Relaxed point defects in GaSiSe (R-3m)

Each is one defect in a periodic cell, named by the atoms that it adds and removes. Nearby atoms may have rearranged, and its site needn't be the most stable one. Unless it was free, the lattice is the bulk crystal's, which may come from another functional.

One interstitial Si atom (Ga16Se16Si17, charge -3, atomic moments summing to 0.4 μB), loosely relaxed in r2SCAN+rVV10:
49
Lattice="1.9006 -9.8757 0 -9.5029 -3.2919 0 0 -4.3892 -11.107" pbc="T T T"
Si -1.911 -9.902 -10.751
Si -5.707 -16.39 -10.716
Si -7.601 -13.18 -10.66
Si -5.683 -9.837 -10.659
Si -3.802 -6.523 -10.661
Si 0.021 -6.547 -10.712
Si -0.168 -13.181 -10.552
Si -2.403 -13.359 -9.209
Ga -4.782 -12.626 -8.592
Ga -2.073 -10.971 -8.578
Ga -7.61 -13.22 -8.258
Ga -5.659 -9.867 -8.25
Ga -0.002 -6.649 -8.303
Ga -7.512 -6.52 -8.296
Ga -3.628 -6.644 -8.248
Ga 0.315 -13.261 -8.148
Se -1.791 -7.83 -7.292
Se -7.586 -10.993 -7.178
Se -5.634 -7.604 -7.189
Se -0.036 -11.046 -7.145
Se -3.578 -4.486 -7.085
Se 0.276 -4.526 -7.087
Se -5.876 -14.396 -6.968
Se -3.857 -10.743 -6.908
Se 0.145 -6.473 -4.058
Se -3.772 -13.207 -4.029
Se -1.853 -9.877 -4.001
Se -7.595 -6.5 -3.953
Se -3.784 -6.51 -4.003
Se -7.587 -13.083 -3.882
Se -5.681 -9.815 -3.902
Se -1.858 -3.232 -3.878
Ga -1.803 -7.607 -3.028
Ga -3.767 -11.005 -2.9
Ga -3.779 -4.36 -2.779
Ga 0.064 -4.352 -2.77
Ga -7.56 -4.334 -2.785
Ga -7.584 -10.879 -2.725
Ga 0.025 -10.897 -2.74
Ga -5.682 -7.6 -2.716
Si -1.808 -7.604 -0.694
Si -3.785 -11.033 -0.535
Si 0.006 -4.371 -0.359
Si -7.579 -4.337 -0.375
Si -3.797 -4.347 -0.37
Si -1.901 -1.052 -0.352
Si -7.695 -10.988 -0.325
Si -5.7 -7.654 -0.282
Si -3.693 -8.785 -0.107

One interstitial Se atom (Ga16Se17Si16, charge +2), loosely relaxed in r2SCAN+rVV10:
49
Lattice="1.9006 -9.8757 0 -9.5029 -3.2919 0 0 -4.3892 -11.107" pbc="T T T"
Si 0.003 -6.651 -10.768
Si -5.719 -16.511 -10.716
Si 0.05 -13.3 -10.681
Si -7.678 -13.233 -10.702
Si -3.891 -13.2 -10.672
Si -5.726 -9.955 -10.677
Si -3.81 -6.618 -10.729
Se -1.39 -10.719 -9.557
Ga 0.014 -6.75 -8.362
Ga -7.667 -13.251 -8.276
Ga -3.843 -13.256 -8.264
Ga 0.005 -13.314 -8.251
Ga -5.711 -9.94 -8.274
Ga -7.631 -6.684 -8.326
Ga -3.863 -6.708 -8.329
Se -5.75 -14.38 -7.193
Se -7.62 -11.068 -7.164
Se -5.725 -7.763 -7.165
Se 0.019 -4.566 -7.201
Se -3.834 -4.504 -7.187
Se -1.925 -7.672 -7.076
Ga -1.967 -10.052 -7.043
Se -4.058 -11.18 -6.877
Se 0.179 -11.202 -6.824
Se -7.465 -6.48 -4.118
Se -3.85 -13.059 -4.013
Se 0.049 -6.556 -3.98
Se -1.915 -3.26 -3.979
Se -7.582 -13.143 -3.92
Se -5.723 -9.832 -3.909
Se -3.808 -6.551 -3.917
Se -1.894 -9.755 -3.809
Ga 0.15 -4.275 -3.074
Ga -3.892 -4.309 -2.936
Ga -7.586 -10.964 -2.78
Ga 0.051 -10.969 -2.814
Ga -3.842 -10.932 -2.775
Ga -5.728 -7.647 -2.794
Ga -1.857 -7.456 -2.793
Ga -7.562 -4.377 -2.824
Si 0.178 -4.33 -0.711
Si -4.006 -4.356 -0.556
Si -7.622 -11.024 -0.392
Si -3.828 -10.998 -0.377
Si -5.775 -7.729 -0.394
Si -7.591 -4.431 -0.407
Si -1.897 -1.187 -0.427
Si -1.913 -7.81 -0.261
Si -1.904 -5.218 -0.316

One interstitial Se atom (Ga16Se17Si16, charge +4), loosely relaxed in r2SCAN+rVV10:
49
Lattice="1.9006 -9.8757 0 -9.5029 -3.2919 0 0 -4.3892 -11.107" pbc="T T T"
Si -1.901 -9.852 -10.843
Si -5.69 -9.85 -10.754
Si -3.816 -6.581 -10.829
Si -0.005 -6.531 -10.788
Si -5.713 -16.432 -10.734
Si -7.613 -13.146 -10.71
Se -1.898 -13.074 -9.405
Ga -1.936 -10.098 -8.433
Ga -5.787 -9.9 -8.358
Ga -3.795 -6.839 -8.441
Ga -0.074 -6.645 -8.395
Ga -7.583 -13.136 -8.31
Ga -7.526 -6.577 -8.336
Se -1.903 -7.8 -7.283
Se -7.643 -10.963 -7.214
Se -5.674 -7.718 -7.195
Se -3.863 -10.815 -7.055
Se -3.788 -4.514 -7.101
Se 0.224 -4.54 -7.09
Se -5.914 -14.395 -6.994
Se -0.016 -10.806 -7.046
Ga -1.707 -3.257 -6.578
Ga -3.95 -13.133 -6.53
Se -1.909 -9.897 -4.124
Se 0.106 -6.559 -4.065
Se -3.839 -6.536 -4.132
Se -3.819 -13.152 -3.983
Se -7.577 -13.115 -3.988
Se -5.748 -9.84 -3.964
Se -1.84 -3.295 -4.013
Se -7.548 -6.575 -3.941
Ga -1.873 -7.646 -3.247
Ga 0.005 -10.892 -2.955
Ga -3.814 -10.88 -2.927
Ga -3.772 -4.435 -2.906
Ga -7.604 -10.976 -2.779
Ga -5.656 -7.678 -2.808
Ga -7.671 -4.411 -2.816
Ga 0.114 -4.434 -2.839
Si -1.925 -7.535 -0.82
Si -1.922 -1.162 -0.568
Si -3.816 -11.03 -0.535
Si -3.813 -4.379 -0.487
Si -5.687 -7.664 -0.354
Si -7.588 -4.353 -0.421
Si 0.014 -4.342 -0.433
Si -7.638 -10.949 -0.341
Si -3.685 -8.797 0
Si -0.136 -8.805 -0.021

One interstitial Se atom (Ga16Se17Si16, charge -2), loosely relaxed in r2SCAN+rVV10:
49
Lattice="1.9006 -9.8757 0 -9.5029 -3.2919 0 0 -4.3892 -11.107" pbc="T T T"
Si -5.62 -16.394 -10.756
Si -1.886 -9.936 -10.767
Si 0.05 -6.584 -10.768
Si 0.045 -13.172 -10.67
Si -5.664 -9.834 -10.661
Si -3.757 -6.583 -10.687
Si -7.603 -13.193 -10.631
Se -2.908 -13.648 -9.024
Ga -4.994 -12.528 -8.528
Ga -1.986 -10.047 -8.357
Ga 0.015 -6.605 -8.375
Ga -7.52 -6.445 -8.34
Ga -7.726 -13.251 -8.219
Ga -0.059 -13.307 -8.232
Ga -5.721 -9.73 -8.248
Ga -3.723 -6.494 -8.245
Se -1.806 -7.835 -7.323
Se 0.166 -4.417 -7.313
Se -0.134 -11.091 -7.158
Se -7.628 -10.963 -7.201
Se -5.68 -7.529 -7.165
Se -3.886 -10.729 -7.002
Se -5.962 -14.363 -6.942
Se -3.21 -4.766 -6.665
Se -3.736 -13.235 -4.07
Se 0.135 -6.509 -4.076
Se -1.809 -9.872 -4.019
Se -7.56 -13.121 -3.898
Se -5.656 -9.833 -3.919
Se -7.549 -6.554 -3.938
Se -3.758 -6.612 -3.885
Se -1.832 -3.253 -3.901
Ga -3.727 -11.043 -2.969
Ga -1.733 -7.64 -2.962
Ga -7.553 -10.912 -2.794
Ga 0.042 -10.936 -2.774
Ga -7.523 -4.361 -2.814
Ga -3.75 -4.392 -2.816
Ga 0.073 -4.383 -2.805
Ga -5.699 -7.656 -2.636
Si -3.711 -11.065 -0.611
Si -1.735 -7.667 -0.61
Si -7.571 -10.963 -0.396
Si -7.548 -4.351 -0.407
Si -3.766 -4.383 -0.409
Si 0.031 -4.41 -0.4
Si -1.87 -1.086 -0.391
Si -5.674 -7.687 -0.18
Si -3.635 -8.833 -0.038

One interstitial Se atom (Ga16Se17Si16, charge -4), loosely relaxed in r2SCAN+rVV10:
49
Lattice="1.9006 -9.8757 0 -9.5029 -3.2919 0 0 -4.3892 -11.107" pbc="T T T"
Si -7.551 -13.107 -10.929
Si -5.657 -16.49 -10.809
Si 0.108 -13.118 -10.806
Si -5.65 -9.978 -10.818
Si 0.019 -6.601 -10.756
Si -1.896 -9.876 -10.719
Si -3.759 -6.566 -10.719
Si -3.816 -13.163 -10.144
Ga -7.76 -13.21 -8.584
Ga 0.384 -13.194 -8.472
Ga -5.6 -9.971 -8.427
Ga 0.056 -6.654 -8.363
Ga -7.494 -6.599 -8.437
Ga -1.958 -9.981 -8.33
Ga -3.586 -6.6 -8.345
Ga -3.604 -13.476 -7.721
Se -6.113 -14.361 -7.397
Se -5.564 -7.717 -7.363
Se -7.541 -11.065 -7.326
Se -0.04 -11.041 -7.301
Se -1.771 -7.806 -7.187
Se -3.099 -4.526 -7.233
Se 0.265 -4.499 -7.238
Se -3.783 -10.957 -7.061
Se -5.558 -5.016 -5.751
Se -7.855 -6.364 -4.212
Se -7.722 -13.05 -3.994
Se -5.797 -9.7 -4.018
Se -2.071 -3.158 -3.984
Se -2.02 -9.737 -3.813
Se -3.877 -6.494 -3.827
Se -0.188 -6.507 -3.814
Se -3.954 -12.806 -3.61
Ga -7.651 -10.831 -2.902
Ga -7.733 -4.324 -2.855
Ga -0.093 -4.222 -2.886
Ga -0.083 -10.874 -2.809
Ga -6.023 -7.476 -2.786
Ga -3.924 -4.266 -2.793
Ga -3.985 -10.57 -2.521
Ga -2.125 -7.629 -2.538
Si -7.53 -10.935 -0.536
Si -5.484 -7.802 -0.453
Si -7.569 -4.449 -0.465
Si -0.022 -4.378 -0.506
Si -3.791 -4.369 -0.415
Si -1.868 -1.068 -0.422
Si -3.768 -10.821 -0.167
Si -1.98 -7.753 -0.15

One interstitial Se atom (Ga16Se17Si16, charge +1, atomic moments summing to 0.6 μB), loosely relaxed in r2SCAN+rVV10:
49
Lattice="1.9006 -9.8757 0 -9.5029 -3.2919 0 0 -4.3892 -11.107" pbc="T T T"
Si -0.026 -6.629 -10.763
Si -5.715 -16.477 -10.73
Si -7.67 -13.203 -10.696
Si -0.019 -13.203 -10.701
Si -3.817 -13.134 -10.737
Si -5.724 -9.933 -10.673
Si -3.811 -6.596 -10.719
Se -1.296 -10.649 -9.354
Ga -0.02 -6.725 -8.353
Ga -7.673 -13.261 -8.263
Ga -3.796 -13.18 -8.323
Ga -0.01 -13.233 -8.261
Ga -5.721 -9.941 -8.269
Ga -7.622 -6.654 -8.341
Ga -3.851 -6.665 -8.317
Se -5.689 -14.341 -7.236
Se -7.643 -11.055 -7.171
Se -5.728 -7.744 -7.178
Se -3.833 -4.456 -7.19
Se 0.018 -4.524 -7.23
Ga -1.948 -10 -7.145
Se -1.938 -7.601 -7.013
Se -4.049 -11.15 -6.879
Se 0.232 -11.198 -6.74
Se -7.513 -6.528 -4.083
Se -3.847 -13.133 -3.962
Se -1.904 -9.913 -3.964
Se 0.051 -6.595 -4.017
Se -7.579 -13.168 -3.894
Se -5.728 -9.862 -3.898
Se -3.836 -6.582 -3.948
Se -1.915 -3.307 -3.94
Ga -1.877 -7.667 -2.956
Ga 0.119 -4.351 -3.006
Ga -3.871 -4.376 -2.866
Ga -7.61 -10.975 -2.772
Ga -3.83 -10.971 -2.784
Ga 0.03 -10.994 -2.812
Ga -5.736 -7.666 -2.79
Ga -7.577 -4.423 -2.789
Si 0.106 -4.348 -0.644
Si -1.907 -7.752 -0.542
Si -3.943 -4.362 -0.475
Si -7.633 -11 -0.382
Si -3.811 -10.962 -0.38
Si -5.76 -7.713 -0.388
Si -7.603 -4.419 -0.377
Si -1.918 -1.123 -0.416
Si -1.909 -5.386 -0.224

One interstitial Se atom (Ga16Se17Si16, charge +3, atomic moments summing to 0.6 μB), loosely relaxed in r2SCAN+rVV10:
49
Lattice="1.9006 -9.8757 0 -9.5029 -3.2919 0 0 -4.3892 -11.107" pbc="T T T"
Si -0.2 -13.156 -11.102
Si -3.617 -13.143 -11.102
Si -1.896 -9.869 -10.898
Si -5.687 -9.845 -10.762
Si -3.818 -6.564 -10.81
Si -0.012 -6.519 -10.801
Si -5.719 -16.41 -10.74
Si -7.61 -13.15 -10.701
Se -1.918 -13.067 -9.39
Ga -1.939 -10.174 -8.497
Ga -5.768 -9.894 -8.368
Ga -3.788 -6.743 -8.408
Ga -0.079 -6.653 -8.406
Ga -7.583 -13.156 -8.305
Ga -7.537 -6.575 -8.34
Se -1.903 -7.837 -7.329
Se -7.633 -10.966 -7.238
Se -5.679 -7.714 -7.208
Se -3.851 -10.85 -7.076
Se -0.029 -10.83 -7.061
Se 0.205 -4.539 -7.108
Se -5.887 -14.391 -6.994
Se -3.761 -4.705 -6.769
Ga -3.867 -13.184 -6.578
Ga -1.771 -3.299 -6.624
Se -1.909 -9.896 -4.141
Se -3.897 -6.561 -4.08
Se 0.144 -6.528 -4.135
Se -7.587 -13.111 -3.985
Se -3.83 -13.127 -3.988
Se -1.84 -3.292 -4.008
Se -5.753 -9.838 -3.944
Se -7.533 -6.563 -3.922
Ga -1.848 -7.606 -3.314
Ga -3.804 -10.862 -2.909
Ga -0.008 -10.889 -2.942
Ga -3.79 -4.421 -2.908
Ga 0.117 -4.431 -2.852
Ga -7.621 -10.968 -2.773
Ga -7.666 -4.389 -2.813
Ga -5.672 -7.699 -2.745
Si -1.912 -7.52 -0.949
Si -1.934 -1.126 -0.555
Si -3.81 -10.994 -0.52
Si -3.809 -4.359 -0.486
Si -7.587 -4.337 -0.418
Si 0.022 -4.336 -0.442
Si -7.669 -10.954 -0.337
Si -5.669 -7.675 -0.318

One interstitial Se atom (Ga16Se17Si16, charge -1, atomic moments summing to 0.6 μB), loosely relaxed in r2SCAN+rVV10:
49
Lattice="1.9006 -9.8757 0 -9.5029 -3.2919 0 0 -4.3892 -11.107" pbc="T T T"
Si -5.628 -16.398 -10.773
Si -1.891 -9.929 -10.774
Si 0.034 -6.575 -10.752
Si -7.597 -13.189 -10.653
Si 0.03 -13.172 -10.664
Si -5.663 -9.834 -10.676
Si -3.766 -6.576 -10.686
Se -2.91 -13.681 -9.048
Ga -1.959 -10.026 -8.371
Ga 0.02 -6.595 -8.358
Ga -7.506 -6.458 -8.367
Ga -7.756 -13.227 -8.252
Ga -4.81 -12.608 -8.268
Ga -5.741 -9.709 -8.269
Ga 0.002 -13.303 -8.224
Ga -3.695 -6.519 -8.242
Se -1.801 -7.837 -7.291
Se 0.189 -4.402 -7.283
Se -0.117 -11.076 -7.161
Se -7.611 -10.966 -7.205
Se -5.675 -7.532 -7.166
Se -5.974 -14.335 -6.968
Se -3.892 -10.721 -7.002
Se -3.223 -4.738 -6.7
Se -3.743 -13.243 -4.076
Se 0.124 -6.52 -4.069
Se -1.82 -9.879 -4.027
Se -7.566 -13.129 -3.896
Se -5.664 -9.837 -3.911
Se -7.561 -6.554 -3.908
Se -3.766 -6.614 -3.888
Se -1.83 -3.263 -3.896
Ga -3.724 -11.055 -2.971
Ga -1.743 -7.654 -2.957
Ga -7.569 -10.923 -2.791
Ga 0.032 -10.943 -2.779
Ga -7.527 -4.35 -2.803
Ga -3.755 -4.388 -2.82
Ga 0.062 -4.4 -2.791
Ga -5.691 -7.663 -2.704
Si -3.724 -11.055 -0.615
Si -1.758 -7.666 -0.602
Si -7.586 -10.969 -0.394
Si -7.559 -4.358 -0.399
Si -3.769 -4.371 -0.415
Si 0.027 -4.4 -0.386
Si -1.88 -1.082 -0.395
Si -5.7 -7.664 -0.291
Si -3.682 -8.814 -0.053

One interstitial Se atom (Ga16Se17Si16, charge -3, atomic moments summing to 0.4 μB), loosely relaxed in r2SCAN+rVV10:
49
Lattice="1.9006 -9.8757 0 -9.5029 -3.2919 0 0 -4.3892 -11.107" pbc="T T T"
Si -7.646 -13.114 -10.886
Si -5.692 -16.442 -10.765
Si 0.107 -13.1 -10.835
Si -5.697 -9.891 -10.785
Si -3.78 -6.567 -10.752
Si -1.937 -9.856 -10.684
Si -0.014 -6.56 -10.725
Si -3.827 -13.147 -10.33
Ga -7.82 -13.194 -8.532
Ga 0.38 -13.131 -8.503
Ga -5.664 -9.933 -8.393
Ga -7.55 -6.597 -8.387
Ga -3.656 -6.621 -8.38
Ga -1.996 -9.963 -8.296
Ga 0.007 -6.616 -8.328
Ga -3.775 -13.423 -7.832
Se -3.289 -4.411 -7.466
Se -6.123 -14.324 -7.353
Se -7.593 -11.046 -7.298
Se -0.078 -11.024 -7.256
Se -5.609 -7.708 -7.316
Se -1.842 -7.762 -7.167
Se 0.177 -4.459 -7.177
Se -3.834 -10.996 -7.078
Se -5.591 -5.065 -5.807
Se -7.63 -13.101 -4
Se -5.697 -9.74 -4.009
Se -1.969 -3.19 -3.995
Se -1.944 -9.758 -3.855
Se -7.664 -6.512 -3.919
Se -3.798 -6.522 -3.872
Se -0.101 -6.525 -3.849
Se -3.864 -12.898 -3.721
Ga -7.578 -10.876 -2.912
Ga -0.017 -10.891 -2.818
Ga -5.723 -7.617 -2.758
Ga -7.65 -4.312 -2.798
Ga -3.838 -4.293 -2.806
Ga -0.086 -4.292 -2.806
Ga -3.857 -10.73 -2.601
Ga -1.992 -7.635 -2.6
Si -7.543 -10.915 -0.547
Si -5.633 -7.71 -0.368
Si -7.614 -4.38 -0.416
Si -3.813 -4.364 -0.425
Si -0.09 -4.345 -0.44
Si -1.891 -1.05 -0.426
Si -3.791 -10.845 -0.235
Si -1.955 -7.706 -0.201

Ga in place of one Si atom (Ga17Se16Si15, charge +1), relaxed in r2SCAN+rVV10:
48
Lattice="1.9006 -9.8757 0 -9.5029 -3.2919 0 0 -4.3892 -11.107" pbc="T T T"
Si -0.011 -6.524 -10.857
Si -5.663 -16.474 -10.716
Si -7.542 -13.192 -10.738
Si -3.786 -13.194 -10.688
Si -0.008 -13.135 -10.736
Si -5.713 -9.889 -10.722
Si -1.973 -9.894 -10.724
Si -3.814 -6.583 -10.728
Ga -0.021 -6.674 -8.415
Ga -7.597 -13.23 -8.332
Ga -3.825 -13.223 -8.291
Ga -0.024 -13.221 -8.335
Ga -5.709 -9.912 -8.321
Ga -1.948 -9.941 -8.327
Ga -7.586 -6.629 -8.319
Ga -3.832 -6.607 -8.327
Se -1.908 -7.721 -7.251
Se -0.005 -4.474 -7.274
Se -5.719 -14.33 -7.163
Se -7.636 -11.014 -7.243
Se -3.83 -11.025 -7.166
Se -0.011 -11.02 -7.23
Se -5.701 -7.73 -7.171
Se -3.803 -4.43 -7.173
Se -3.768 -13.108 -3.952
Se -7.588 -13.113 -3.911
Se -5.689 -9.833 -3.925
Se -1.893 -9.803 -3.95
Se -7.566 -6.536 -3.881
Se -3.785 -6.542 -3.937
Se -1.892 -3.234 -3.881
Se 0.026 -6.514 -3.815
Ga -7.554 -10.932 -2.757
Ga -3.774 -10.924 -2.807
Ga -0.005 -10.894 -2.806
Ga -5.655 -7.653 -2.773
Ga -1.908 -7.637 -2.772
Ga -3.802 -4.36 -2.787
Ga -7.556 -4.314 -2.811
Ga 0.026 -4.278 -2.763
Si -7.564 -10.999 -0.352
Si -3.798 -10.968 -0.41
Si -5.659 -7.696 -0.373
Si -1.93 -7.687 -0.372
Si -7.58 -4.379 -0.407
Si -3.837 -4.387 -0.389
Si -1.936 -1.062 -0.397
Ga -0.009 -4.442 -0.256

Ga in place of one Se atom (Ga17Se15Si16, charge +3), loosely relaxed in r2SCAN+rVV10:
48
Lattice="1.9006 -9.8757 0 -9.5029 -3.2919 0 0 -4.3892 -11.107" pbc="T T T"
Si 0.003 -13.182 -10.883
Si -5.706 -16.466 -10.836
Si 0.005 -6.495 -10.751
Si -7.57 -13.17 -10.693
Si -3.808 -13.174 -10.703
Si -5.691 -9.892 -10.725
Si -1.923 -9.876 -10.676
Si -3.811 -6.598 -10.744
Ga -0.333 -13.035 -8.529
Ga -7.263 -6.444 -8.494
Ga -0.004 -6.834 -8.38
Ga -7.587 -13.265 -8.306
Ga -3.851 -13.162 -8.292
Ga -1.975 -9.958 -8.278
Ga -5.722 -9.918 -8.328
Ga -3.769 -6.629 -8.341
Se 0.002 -11.069 -7.168
Se -7.621 -11.024 -7.166
Se -5.708 -7.717 -7.174
Se -3.77 -4.438 -7.167
Se -5.709 -14.372 -7.115
Se -3.851 -11.016 -7.107
Se -1.892 -7.72 -7.137
Ga -0.603 -4.674 -5.967
Se -7.582 -13.123 -3.999
Se -3.781 -13.141 -3.96
Se -5.676 -9.846 -3.995
Se -1.891 -9.824 -3.981
Se -3.834 -6.559 -3.991
Se -7.64 -6.59 -3.903
Se -1.846 -3.327 -3.879
Se -0.018 -6.479 -3.822
Ga -7.515 -10.952 -2.854
Ga 0.024 -10.878 -2.877
Ga -3.774 -10.946 -2.844
Ga -5.69 -7.692 -2.82
Ga -1.984 -7.656 -2.814
Ga -7.591 -4.353 -2.849
Ga -3.844 -4.419 -2.804
Ga 0.048 -4.32 -2.616
Si -7.6 -10.938 -0.451
Si -1.927 -1.129 -0.466
Si -3.784 -10.953 -0.432
Si -5.693 -7.684 -0.41
Si -1.941 -7.656 -0.414
Si -7.565 -4.4 -0.443
Si -3.802 -4.397 -0.402
Si 0.004 -4.37 -0.228

Ga in place of one Se atom (Ga17Se15Si16, charge -3), loosely relaxed in r2SCAN+rVV10:
48
Lattice="1.9006 -9.8757 0 -9.5029 -3.2919 0 0 -4.3892 -11.107" pbc="T T T"
Si -3.811 -13.172 -10.754
Si -1.909 -9.895 -10.762
Si -7.626 -13.19 -10.727
Si -5.727 -9.88 -10.717
Si -3.809 -6.582 -10.724
Si -0.02 -6.612 -10.67
Si -5.739 -16.453 -10.639
Si -0.008 -13.176 -10.613
Ga -3.831 -13.232 -8.359
Ga -1.889 -9.893 -8.366
Ga -7.614 -13.191 -8.32
Ga -5.714 -9.897 -8.315
Ga -3.817 -6.624 -8.32
Ga 0.326 -13.386 -8.177
Ga -7.975 -6.8 -8.173
Ga -0.026 -6.271 -8.228
Se -7.591 -11.016 -7.259
Se -3.787 -11.02 -7.263
Se -0.03 -10.974 -7.253
Se -1.921 -7.745 -7.273
Se -3.84 -4.414 -7.275
Se -5.705 -14.269 -7.247
Se -5.69 -7.719 -7.248
Ga -0.007 -4.501 -6.515
Se -1.898 -9.864 -3.955
Se -0.012 -6.552 -4.045
Se -7.606 -13.157 -3.924
Se -3.82 -13.134 -3.933
Se -5.715 -9.862 -3.917
Se -3.82 -6.562 -3.928
Se -7.603 -6.542 -3.939
Se -1.926 -3.259 -3.919
Ga -7.644 -10.959 -2.781
Ga -3.799 -10.945 -2.776
Ga -0.007 -10.94 -2.76
Ga -5.716 -7.659 -2.792
Ga -1.864 -7.665 -2.814
Ga -3.823 -4.368 -2.788
Ga 0.001 -4.391 -2.829
Ga -7.601 -4.36 -2.748
Si -7.63 -11.001 -0.391
Si -3.84 -10.994 -0.389
Si -5.73 -7.686 -0.406
Si -1.873 -7.714 -0.405
Si -7.643 -4.375 -0.365
Si -3.824 -4.393 -0.403
Si -0.009 -4.384 -0.432
Si -1.899 -1.081 -0.377

Ga in place of one Se atom (Ga17Se15Si16, charge +2, atomic moments summing to 0.5 μB), loosely relaxed in r2SCAN+rVV10:
48
Lattice="1.9006 -9.8757 0 -9.5029 -3.2919 0 0 -4.3892 -11.107" pbc="T T T"
Si -0.005 -13.178 -10.855
Si -5.718 -16.488 -10.791
Si -0.001 -6.526 -10.781
Si -7.592 -13.18 -10.7
Si -3.824 -13.193 -10.705
Si -5.707 -9.888 -10.741
Si -1.934 -9.876 -10.679
Si -3.827 -6.598 -10.745
Ga -0.339 -13.023 -8.508
Ga -7.633 -6.73 -8.389
Ga 0.059 -6.593 -8.384
Ga -7.606 -13.247 -8.312
Ga -3.863 -13.218 -8.298
Ga -5.71 -9.913 -8.335
Ga -1.961 -9.886 -8.279
Ga -3.81 -6.608 -8.345
Se -5.757 -14.423 -7.171
Se -7.615 -11.001 -7.196
Se -0.016 -11.035 -7.169
Se -5.719 -7.727 -7.193
Se -1.86 -7.619 -7.192
Se -3.797 -4.428 -7.169
Se -3.842 -11.022 -7.148
Ga 0.151 -4.452 -5.902
Se -3.78 -13.15 -3.986
Se -7.603 -13.125 -3.989
Se -5.687 -9.866 -3.984
Se -1.903 -9.839 -3.965
Se -3.83 -6.578 -3.98
Se -7.641 -6.61 -3.875
Se -1.863 -3.3 -3.913
Se -0.011 -6.518 -3.846
Ga 0.009 -10.918 -2.853
Ga -7.595 -4.324 -2.866
Ga -7.545 -10.956 -2.827
Ga -3.789 -10.968 -2.832
Ga -5.668 -7.722 -2.801
Ga -1.97 -7.673 -2.803
Ga -3.826 -4.412 -2.819
Ga -0.019 -4.352 -2.638
Si -7.585 -4.403 -0.471
Si -7.594 -10.959 -0.435
Si -3.815 -10.977 -0.422
Si -5.708 -7.691 -0.399
Si -1.95 -7.667 -0.396
Si -3.811 -4.396 -0.413
Si -1.936 -1.122 -0.45
Si -0.012 -4.386 -0.261

Ga in place of one Se atom (Ga17Se15Si16, charge -2, atomic moments summing to 0.4 μB), relaxed in r2SCAN+rVV10:
48
Lattice="1.9006 -9.8757 0 -9.5029 -3.2919 0 0 -4.3892 -11.107" pbc="T T T"
Si -3.812 -13.164 -10.761
Si -1.913 -9.889 -10.757
Si -7.624 -13.185 -10.726
Si -5.724 -9.88 -10.711
Si -3.808 -6.584 -10.716
Si -5.706 -16.45 -10.644
Si -0.031 -13.166 -10.642
Si -0.017 -6.616 -10.626
Ga -3.836 -13.206 -8.37
Ga -1.917 -9.904 -8.366
Ga -7.606 -13.221 -8.324
Ga -5.716 -9.908 -8.309
Ga -3.8 -6.618 -8.315
Ga 0.091 -13.262 -8.197
Ga -7.726 -6.674 -8.196
Ga -0.014 -6.522 -8.172
Se -5.682 -14.252 -7.217
Se -7.56 -11.072 -7.205
Se -3.793 -11.024 -7.241
Se -0.047 -10.942 -7.222
Se -1.943 -7.78 -7.217
Se -5.646 -7.731 -7.209
Se -3.894 -4.419 -7.23
Ga -0.005 -4.442 -7.019
Se 0.003 -6.57 -3.971
Se -7.609 -13.16 -3.914
Se -3.832 -13.145 -3.913
Se -5.716 -9.855 -3.914
Se -1.895 -9.871 -3.938
Se -3.823 -6.554 -3.949
Se -7.624 -6.539 -3.935
Se -1.92 -3.259 -3.929
Ga -7.612 -10.972 -2.763
Ga -3.798 -10.947 -2.779
Ga -1.899 -7.664 -2.823
Ga -5.719 -7.648 -2.803
Ga -3.819 -4.368 -2.794
Ga -0.009 -4.384 -2.81
Ga 0.002 -10.949 -2.746
Ga -7.62 -4.365 -2.73
Si -7.621 -11 -0.369
Si -3.823 -10.983 -0.396
Si -5.73 -7.68 -0.41
Si -1.894 -7.694 -0.43
Si -3.823 -4.389 -0.402
Si -0.012 -4.38 -0.414
Si -7.644 -4.381 -0.335
Si -1.892 -1.091 -0.349

Si in place of one Ga atom (Ga15Se16Si17, charge -1), relaxed in r2SCAN+rVV10:
48
Lattice="1.9006 -9.8757 0 -9.5029 -3.2919 0 0 -4.3892 -11.107" pbc="T T T"
Si 0.02 -6.577 -10.765
Si -5.688 -16.448 -10.715
Si -7.593 -13.152 -10.739
Si -3.792 -13.155 -10.711
Si -0.001 -13.16 -10.723
Si -5.7 -9.873 -10.712
Si -3.797 -6.589 -10.721
Si -1.893 -9.871 -10.642
Ga 0 -6.611 -8.365
Ga -7.607 -13.175 -8.336
Ga -3.808 -13.176 -8.316
Ga 0.004 -13.181 -8.327
Ga -5.7 -9.894 -8.32
Ga -1.907 -9.909 -8.259
Ga -7.596 -6.589 -8.323
Ga -3.801 -6.603 -8.326
Se -5.706 -14.275 -7.18
Se -7.611 -10.985 -7.186
Se 0.02 -11.003 -7.158
Se -5.699 -7.698 -7.186
Se -1.888 -7.683 -7.179
Se -3.792 -4.406 -7.19
Se 0.012 -4.42 -7.211
Se -3.818 -11.002 -7.141
Se -3.842 -6.613 -4.001
Se -1.813 -3.239 -3.955
Se -7.585 -13.115 -3.903
Se -3.755 -13.148 -3.896
Se -1.887 -9.869 -3.91
Se -5.69 -9.845 -3.899
Se 0.034 -6.538 -3.934
Se -7.643 -6.563 -3.845
Ga -3.772 -10.972 -2.797
Ga -7.57 -10.935 -2.779
Ga 0.032 -10.931 -2.793
Ga -5.774 -7.608 -2.821
Ga -1.931 -7.583 -2.801
Ga -3.688 -4.477 -2.786
Ga -7.544 -4.423 -2.828
Si -1.025 -4.954 -2.467
Si -7.597 -10.963 -0.387
Si -3.79 -10.957 -0.396
Si -5.684 -7.67 -0.418
Si -1.898 -7.653 -0.395
Si -7.581 -4.364 -0.422
Si -3.788 -4.399 -0.381
Si -0.014 -4.393 -0.414
Si -1.899 -1.091 -0.399
